Relaxed structures: MgMoO4

Biaxial strain was applied to MgMoO4 in the (001) plane. Positive strain is tensile. The atoms and the rest of the lattice relaxed, so that the only stress is the imposed one.

MgMoO4 (P2/c), -1.2% biaxial strain in the (001) plane, relaxed in r2SCAN:
{"group": "P2/c", "cell": {"a": 4.634, "b": 5.632, "c": 4.926, "beta": 90.07}, "sites": [["Mg", "2e", 0, 0.1752, 0.75], ["Mo", "2f", 0.5, 0.3115, 0.25], ["O", "4g", 0.2428, 0.1201, 0.0972], ["O", "4g", 0.2816, 0.3927, 0.5582]]}

MgMoO4 (P2/c), -1.2% biaxial strain in the (001) plane, relaxed in PBEsol:
{"group": "P2/c", "cell": {"a": 4.639, "b": 5.621, "c": 4.923, "beta": 90.22}, "sites": [["Mg", "2e", 0, 0.1758, 0.75], ["Mo", "2f", 0.5, 0.3133, 0.25], ["O", "4g", 0.2421, 0.1202, 0.0986], ["O", "4g", 0.2824, 0.3937, 0.5592]]}

MgMoO4 (P2/c), -1.2% biaxial strain in the (001) plane, relaxed in r2SCAN+rVV10:
{"group": "P2/c", "cell": {"a": 4.618, "b": 5.608, "c": 4.915, "beta": 90.05}, "sites": [["Mg", "2e", 0, 0.1749, 0.75], ["Mo", "2f", 0.5, 0.3112, 0.25], ["O", "4g", 0.2425, 0.119, 0.0965], ["O", "4g", 0.2806, 0.3931, 0.5585]]}

MgMoO4 (P2/c), -2.4% biaxial strain in the (001) plane, relaxed in r2SCAN:
{"group": "P2/c", "cell": {"a": 4.577, "b": 5.563, "c": 4.969, "beta": 90.22}, "sites": [["Mg", "2e", 0, 0.174, 0.75], ["Mo", "2f", 0.5, 0.3126, 0.25], ["O", "4g", 0.2418, 0.1187, 0.0966], ["O", "4g", 0.2796, 0.3921, 0.557]]}

MgMoO4 (P2/c), -2.4% biaxial strain in the (001) plane, relaxed in PBEsol:
{"group": "P2/c", "cell": {"a": 4.583, "b": 5.552, "c": 4.968, "beta": 90.4}, "sites": [["Mg", "2e", 0, 0.1747, 0.75], ["Mo", "2f", 0.5, 0.3144, 0.25], ["O", "4g", 0.2412, 0.1187, 0.0979], ["O", "4g", 0.2803, 0.3931, 0.5577]]}

MgMoO4 (P2/c), -2.4% biaxial strain in the (001) plane, relaxed in r2SCAN+rVV10:
{"group": "P2/c", "cell": {"a": 4.562, "b": 5.54, "c": 4.959, "beta": 90.2}, "sites": [["Mg", "2e", 0, 0.1739, 0.75], ["Mo", "2f", 0.5, 0.3123, 0.25], ["O", "4g", 0.2416, 0.1176, 0.0958], ["O", "4g", 0.2786, 0.3926, 0.5571]]}

MgMoO4 (P2/c), -3.6% biaxial strain in the (001) plane, relaxed in r2SCAN:
{"group": "P2/c", "cell": {"a": 4.521, "b": 5.495, "c": 5.014, "beta": 90.39}, "sites": [["Mg", "2e", 0, 0.1731, 0.75], ["Mo", "2f", 0.5, 0.3139, 0.25], ["O", "4g", 0.241, 0.1175, 0.096], ["O", "4g", 0.2775, 0.3915, 0.5556]]}

MgMoO4 (P2/c), -3.6% biaxial strain in the (001) plane, relaxed in PBEsol:
{"group": "P2/c", "cell": {"a": 4.526, "b": 5.484, "c": 5.015, "beta": 90.6}, "sites": [["Mg", "2e", 0, 0.1739, 0.75], ["Mo", "2f", 0.5, 0.3156, 0.25], ["O", "4g", 0.2404, 0.1174, 0.0971], ["O", "4g", 0.2781, 0.3923, 0.5559]]}

MgMoO4 (P2/c), -3.6% biaxial strain in the (001) plane, relaxed in r2SCAN+rVV10:
{"group": "P2/c", "cell": {"a": 4.506, "b": 5.472, "c": 5.004, "beta": 90.38}, "sites": [["Mg", "2e", 0, 0.1732, 0.75], ["Mo", "2f", 0.5, 0.3136, 0.25], ["O", "4g", 0.2409, 0.1164, 0.095], ["O", "4g", 0.2764, 0.3921, 0.5556]]}

MgMoO4 (P2/c), -3.6% biaxial strain in the (001) plane, other dimensions held, relaxed in r2SCAN:
{"group": "P2/c", "cell": {"a": 4.521, "b": 5.495, "c": 4.885, "beta": 90.03}, "sites": [["Mg", "2e", 0, 0.1737, 0.75], ["Mo", "2f", 0.5, 0.3105, 0.25], ["O", "4g", 0.2415, 0.1149, 0.4069], ["O", "4g", 0.2759, 0.3946, 0.9416]]}

MgMoO4 (P2/c), -3.6% biaxial strain in the (001) plane, other dimensions held, relaxed in PBEsol:
{"group": "P2/c", "cell": {"a": 4.527, "b": 5.484, "c": 4.88, "beta": 90.08}, "sites": [["Mg", "2e", 0, 0.1747, 0.75], ["Mo", "2f", 0.5, 0.3118, 0.25], ["O", "4g", 0.2412, 0.1144, 0.0941], ["O", "4g", 0.2763, 0.3958, 0.5588]]}

MgMoO4 (P2/c), -3.6% biaxial strain in the (001) plane, other dimensions held, relaxed in r2SCAN+rVV10:
{"group": "P2/c", "cell": {"a": 4.507, "b": 5.472, "c": 4.873, "beta": 90.08}, "sites": [["Mg", "2e", 0, 0.1738, 0.75], ["Mo", "2f", 0.5, 0.3101, 0.25], ["O", "4g", 0.2415, 0.1137, 0.4079], ["O", "4g", 0.2747, 0.3952, 0.9415]]}
